Relaxed surfaces of Hf2SnO2 (I4/mmm)

Miller indices refer to the conventional cell with roughly a = 3.6 Å, c = 11.9 Å. A slab's termination, or an adsorbate's site, needn't be the most stable one. Unless it was free, the lattice is the bulk crystal's, which may come from another functional.

A (103) slab (12 Hf, 12 O and 6 Sn atoms), relaxed in r2SCAN:
30
Lattice="3.6308 0 0 -1.8154 8.0168 0 0 0 29.6539" pbc="T T F"
O 1.815 2.139 7.485
Sn 1.815 5.674 7.873
Hf 1.815 0.175 8.238
Hf 0 3.052 8.227
O 0 0.975 8.848
O 0 7.819 10.241
Sn 1.815 3.192 10.744
Hf 0 5.698 10.674
Hf 0 0.68 11.078
O 1.815 6.539 11.49
O 0 5.26 12.791
Hf 0 3.182 13.366
Sn 1.815 0.637 13.536
Hf 1.815 6.107 13.596
O 1.815 4.008 14.144
O 0 2.777 15.509
Hf 0 0.677 16.058
Sn 0 6.147 16.118
Hf 1.815 3.602 16.288
O 1.815 1.525 16.863
O 0 0.245 18.164
Hf 1.815 6.104 18.576
Sn 0 3.592 18.91
Hf 1.815 1.086 18.98
O 0 6.982 19.413
O 1.815 5.809 20.806
Hf 1.815 3.732 21.427
Hf 0 6.609 21.416
Sn 0 1.11 21.781
O 0 4.645 22.169

A (105) slab (24 Hf, 24 O and 12 Sn atoms), relaxed in r2SCAN:
60
Lattice="7.2616 0 0 -1.8154 10.8167 0 0 0 26.8481" pbc="T T F"
O 3.635 2.025 7.271
Sn 0.004 0.058 7.644
O 1.903 4.574 7.969
O 5.358 4.597 7.974
Hf 1.995 2.534 8.2
Hf 5.265 2.565 8.202
Hf 0.015 5.226 8.854
O 0.006 3.14 8.967
Hf 3.608 5.297 8.972
Sn 5.472 7.858 9.14
Sn 1.795 7.84 9.262
O 1.909 1.627 10.028
O 5.357 1.639 10.022
Hf -0.083 10.291 10.086
Hf 3.723 10.305 10.07
O 3.635 0.054 10.874
Hf 0.004 2.304 10.97
O 0.001 0.142 11.125
Hf 3.631 2.335 11.07
Sn 5.465 4.837 11.344
Sn 1.814 4.769 11.392
Hf 0.019 7.23 11.95
Hf 3.615 7.242 11.942
O -0.025 9.375 12.01
O 3.657 9.376 11.985
O 5.442 7.824 12.912
Hf 1.819 10.017 12.868
O 1.82 7.862 12.962
Hf 5.443 9.997 13.059
Sn 1.848 1.656 13.436
Sn 5.413 1.696 13.412
Hf 0.003 4.171 13.789
O 0.004 6.344 13.936
O 3.626 6.306 13.886
Hf 3.627 4.152 13.98
O 5.471 4.794 14.839
O 1.789 4.793 14.863
Hf 1.831 6.927 14.906
Hf 5.427 6.939 14.898
Sn -0.018 9.331 15.504
Sn 3.632 9.4 15.456
O -0.001 3.21 15.723
Hf 3.63 1.017 15.778
Hf -0.004 1.048 15.878
O 3.626 3.298 15.974
O 1.905 1.713 16.826
O 5.353 1.726 16.82
Hf 1.723 3.864 16.778
Hf 5.529 3.878 16.762
Sn 3.651 6.329 17.586
Sn -0.026 6.311 17.708
O -0.006 0.212 17.882
Hf 1.839 8.872 17.876
Hf 5.431 8.943 17.994
Hf 1.997 0.787 18.646
Hf 5.267 0.819 18.648
O 0.089 9.571 18.874
O 3.543 9.594 18.88
Sn -0.004 3.294 19.204
O 3.626 1.327 19.577

A (102) slab (28 Hf, 28 O and 14 Sn atoms), relaxed in r2SCAN:
70
Lattice="7.2616 0 0 0 13.8261 0 0 0 25.814" pbc="T T F"
O 1.814 2.161 7.526
O 5.442 2.46 7.494
Sn 1.811 5.553 7.844
Hf 0.038 3.18 8.167
Hf 3.585 3.18 8.154
Hf 1.813 0.402 8.658
Hf 5.442 0.45 8.679
Sn 3.674 11.852 8.74
Sn 7.209 11.851 8.728
O 7.252 1.34 9.061
O 3.634 1.352 9.071
O 0.011 8.496 9.089
O 3.618 8.498 9.09
Hf 1.812 9.519 9.647
Hf 5.446 9.45 9.704
Hf 0.07 6.67 10.04
Hf 3.558 6.67 10.03
Sn 5.445 4.131 10.403
Sn 1.802 4.047 10.534
O 5.446 7.422 10.492
O 1.814 0.641 10.683
O 5.444 0.665 10.702
O 1.814 7.595 10.685
Hf 3.633 1.698 11.3
Hf 7.256 1.686 11.305
Hf 1.818 12.477 11.541
Hf 5.443 12.477 11.535
Sn 3.665 10.028 12.087
Sn 7.228 10.024 12.09
O 0.007 13.417 12.116
O 3.623 13.461 12.134
O 0.004 6.606 12.172
O 3.624 6.611 12.157
Hf 5.452 7.584 12.771
Hf 1.805 7.576 12.858
Hf 3.641 4.582 12.956
Hf 7.256 4.574 13.043
O 5.442 5.552 13.642
Sn 1.781 2.13 13.727
Sn 5.48 2.134 13.724
O 1.822 5.547 13.657
O 1.824 12.523 13.68
O 5.439 12.567 13.698
Hf 0.004 13.507 14.279
Hf 3.628 13.507 14.273
Hf 1.813 10.46 14.514
Hf 5.452 10.472 14.509
O 3.633 4.562 15.129
O 0.003 11.493 15.112
O 3.632 11.517 15.132
O 0 4.736 15.322
Sn 3.645 8.111 15.28
Sn 0.002 8.026 15.411
Hf 1.888 5.488 15.784
Hf 5.376 5.488 15.774
Hf 0 2.708 16.11
Hf 3.634 2.639 16.167
O 1.829 3.66 16.725
O 5.435 3.662 16.725
O 1.812 10.806 16.743
O 5.456 10.818 16.753
Sn 1.772 0.306 17.074
Sn 5.499 0.307 17.086
Hf 0.004 11.707 17.135
Hf 3.633 11.756 17.156
Hf 5.408 8.978 17.647
Hf 1.861 8.978 17.66
Sn 3.636 6.605 17.97
O 0.005 9.698 18.321
O 3.633 9.997 18.288

A (112) slab (12 Hf, 12 O and 6 Sn atoms), relaxed in r2SCAN:
30
Lattice="5.1348 0 0 0 6.4187 0 0 0 28.1885" pbc="T T F"
Hf 0 3.843 8.001
Sn 2.567 5.397 8.121
O 1.222 2.181 8.158
O 3.913 2.181 8.158
Hf 0 0.686 8.904
Hf 2.567 2.611 9.627
O 1.266 1.149 10.562
O 3.869 1.149 10.562
Sn 0 4.358 10.695
Hf 2.567 6.023 11.275
Hf 0 1.704 12.229
Sn 2.567 3.352 12.843
O 1.286 0.145 12.926
O 3.849 0.145 12.926
Hf 0 4.945 13.623
Hf 2.567 0.704 14.565
Sn 0 2.297 15.346
O 1.282 5.504 15.263
O 3.853 5.504 15.263
Hf 2.567 3.945 15.959
Hf 0 6.044 16.913
Sn 2.567 1.291 17.493
O 1.301 4.5 17.627
O 3.834 4.5 17.627
Hf 0 3.038 18.562
Hf 2.567 4.963 19.284
O 1.346 3.468 20.031
O 3.789 3.468 20.031
Sn 0 0.252 20.067
Hf 2.567 1.806 20.187
